Relaxed crystal structures

Ca4ZnSi7 (P-6m2), relaxed in r2SCAN:
{"group": "P-6m2", "cell": {"a": 8.107, "c": 4.318}, "sites": [["Ca", "1a", 0, 0, 0], ["Ca", "3j", 0.5046, 0.4954, 0], ["Zn", "1d", "1/3", "2/3", 0.5], ["Si", "1f", "2/3", "1/3", 0.5], ["Si", "3k", 0.1668, 0.8332, 0.5], ["Si", "3k", 0.8342, 0.1658, 0.5]]}

Ca3ZnAl2Si3 (P-62m), relaxed in r2SCAN:
{"group": "P-62m", "cell": {"a": 7.22, "c": 4.4}, "sites": [["Zn", "1a", 0, 0, 0], ["Al", "2c", "1/3", "2/3", 0], ["Si", "3f", 0.3292, 0, 0], ["Ca", "3g", 0.6694, 0, 0.5]]}

Li2CuAlSi2 (P-4m2), relaxed in r2SCAN:
{"group": "P-4m2", "cell": {"a": 4.075, "c": 5.775}, "sites": [["Al", "1a", 0, 0, 0], ["Cu", "1c", 0.5, 0.5, 0.5], ["Si", "2g", 0, 0.5, 0.2638], ["Li", "1b", 0.5, 0.5, 0], ["Li", "1d", 0, 0, 0.5]]}

Li4CuAlSi2 (P-4m2), relaxed in r2SCAN:
{"group": "P-4m2", "cell": {"a": 4.209, "c": 6.005}, "sites": [["Al", "1a", 0, 0, 0], ["Cu", "1c", 0.5, 0.5, 0.5], ["Si", "2g", 0, 0.5, 0.2573], ["Li", "1b", 0.5, 0.5, 0], ["Li", "1d", 0, 0, 0.5], ["Li", "2g", 0, 0.5, 0.7226]]}

Sr4ZnSi7 (P3m1), relaxed in r2SCAN:
{"group": "P3m1", "cell": {"a": 8.112, "c": 4.914}, "sites": [["Sr", "1a", 0, 0, 0], ["Sr", "3d", 0.5008, 0.4992, 0.0218], ["Zn", "1b", "1/3", "2/3", 0.506], ["Si", "1c", "2/3", "1/3", 0.5943], ["Si", "3d", 0.167, 0.833, 0.5563], ["Si", "3d", 0.8355, 0.1645, 0.4483]]}

Ca3YCuSi7 (P-6m2), relaxed in r2SCAN:
{"group": "P-6m2", "cell": {"a": 8.043, "c": 4.223}, "sites": [["Ca", "3j", 0.5021, 0.4979, 0], ["Y", "1a", 0, 0, 0], ["Cu", "1d", "1/3", "2/3", 0.5], ["Si", "1f", "2/3", "1/3", 0.5], ["Si", "3k", 0.1706, 0.8294, 0.5], ["Si", "3k", 0.837, 0.163, 0.5]]}

Ca4CdSi7 (P-6m2), relaxed in r2SCAN:
{"group": "P-6m2", "cell": {"a": 8.286, "c": 4.303}, "sites": [["Ca", "1a", 0, 0, 0], ["Ca", "3j", 0.5083, 0.4917, 0], ["Cd", "1d", "1/3", "2/3", 0.5], ["Si", "1f", "2/3", "1/3", 0.5], ["Si", "3k", 0.1597, 0.8403, 0.5], ["Si", "3k", 0.8336, 0.1664, 0.5]]}

Sr4CdSi7 (P-6m2), relaxed in r2SCAN:
{"group": "P-6m2", "cell": {"a": 8.419, "c": 4.647}, "sites": [["Sr", "1a", 0, 0, 0], ["Sr", "3j", 0.507, 0.493, 0], ["Cd", "1d", "1/3", "2/3", 0.5], ["Si", "1f", "2/3", "1/3", 0.5], ["Si", "3k", 0.1597, 0.8403, 0.5], ["Si", "3k", 0.8348, 0.1652, 0.5]]}

SrCa3ZnSi7 (P-6m2), relaxed in r2SCAN:
{"group": "P-6m2", "cell": {"a": 8.139, "c": 4.418}, "sites": [["Sr", "1a", 0, 0, 0], ["Ca", "3j", 0.5049, 0.4951, 0], ["Zn", "1d", "1/3", "2/3", 0.5], ["Si", "1f", "2/3", "1/3", 0.5], ["Si", "3k", 0.1679, 0.8321, 0.5], ["Si", "3k", 0.8331, 0.1669, 0.5]]}

Ca4ZnSi7 (P3m1), relaxed in r2SCAN:
{"group": "P3m1", "cell": {"a": 7.93, "c": 4.665}, "sites": [["Ca", "1a", 0, 0, 0], ["Ca", "3d", 0.5004, 0.4996, 0.0255], ["Zn", "1b", "1/3", "2/3", 0.498], ["Si", "1c", "2/3", "1/3", 0.6048], ["Si", "3d", 0.1668, 0.8332, 0.5752], ["Si", "3d", 0.8353, 0.1647, 0.439]]}

Ca4ZnSi7 (C2), relaxed in r2SCAN:
{"group": "C2", "cell": {"a": 5.935, "b": 13.855, "c": 5.943, "beta": 91.16}, "sites": [["Ca", "2a", 0, 0.0014, 0], ["Ca", "2b", 0, 0.5, 0.5], ["Ca", "4c", 0.7485, 0.2483, 0.251], ["Zn", "2a", 0, 0.4168, 0], ["Si", "2a", 0, 0.5858, 0], ["Si", "2b", 0, 0.9165, 0.5], ["Si", "2b", 0, 0.0835, 0.5], ["Si", "4c", 0.7541, 0.6652, 0.2491], ["Si", "4c", 0.7461, 0.8316, 0.2472]]}

Ca4ZnSi7 (Fmm2), relaxed in r2SCAN:
{"group": "Fmm2", "cell": {"a": 8.106, "b": 8.628, "c": 14.053}, "sites": [["Zn", "4a", 0, 0, 0], ["Si", "4a", 0, 0, 0.4998], ["Si", "8d", 0.2502, 0, 0.2511], ["Si", "4a", 0, 0, 0.168], ["Si", "4a", 0, 0, 0.6672], ["Si", "8d", 0.25, 0, 0.417], ["Ca", "8c", 0, 0.2473, 0.3314], ["Ca", "8b", 0.25, 0.25, 0.5862]]}

Sr4CdSi7 (P3m1), relaxed in r2SCAN:
{"group": "P3m1", "cell": {"a": 8.262, "c": 4.905}, "sites": [["Sr", "1a", 0, 0, 0], ["Sr", "3d", 0.504, 0.496, 0.0079], ["Cd", "1b", "1/3", "2/3", 0.4838], ["Si", "1c", "2/3", "1/3", 0.5765], ["Si", "3d", 0.1604, 0.8396, 0.5564], ["Si", "3d", 0.8366, 0.1634, 0.4397]]}

Sr4CdSi7 (C2), relaxed in r2SCAN:
{"group": "C2", "cell": {"a": 6.267, "b": 14.367, "c": 6.275, "beta": 89.76}, "sites": [["Sr", "2a", 0, 0.0029, 0], ["Sr", "2b", 0, 0.501, 0.5], ["Sr", "4c", 0.7504, 0.2457, 0.2544], ["Cd", "2a", 0, 0.4154, 0], ["Si", "2a", 0, 0.5924, 0], ["Si", "2b", 0, 0.9157, 0.5], ["Si", "2b", 0, 0.0797, 0.5], ["Si", "4c", 0.7538, 0.6659, 0.2454], ["Si", "4c", 0.7571, 0.8284, 0.2558]]}

Sr4CdSi7 (Fmm2), relaxed in r2SCAN:
{"group": "Fmm2", "cell": {"a": 8.4, "b": 9.302, "c": 14.614}, "sites": [["Cd", "4a", 0, 0, 0], ["Si", "4a", 0, 0, 0.5001], ["Si", "8d", 0.2499, 0, 0.2523], ["Si", "4a", 0, 0, 0.1752], ["Si", "4a", 0, 0, 0.6673], ["Si", "8d", 0.2387, 0, 0.4142], ["Sr", "8c", 0, 0.2474, 0.3308], ["Sr", "8b", 0.25, 0.25, 0.589]]}

Sr4CdSi7 (R3), relaxed in r2SCAN:
{"group": "R3", "cell": {"a": 9.493, "c": 11.239}, "sites": [["Sr", "3a", 0, 0, 0.125], ["Sr", "9b", 0.0795, 0.6783, 0.3185], ["Cd", "3a", 0, 0, 0.4227], ["Si", "9b", 0.8771, 0.2674, 0.2139], ["Si", "3a", 0, 0, 0.8377], ["Si", "9b", 0.298, 0.0657, 0.4138]]}
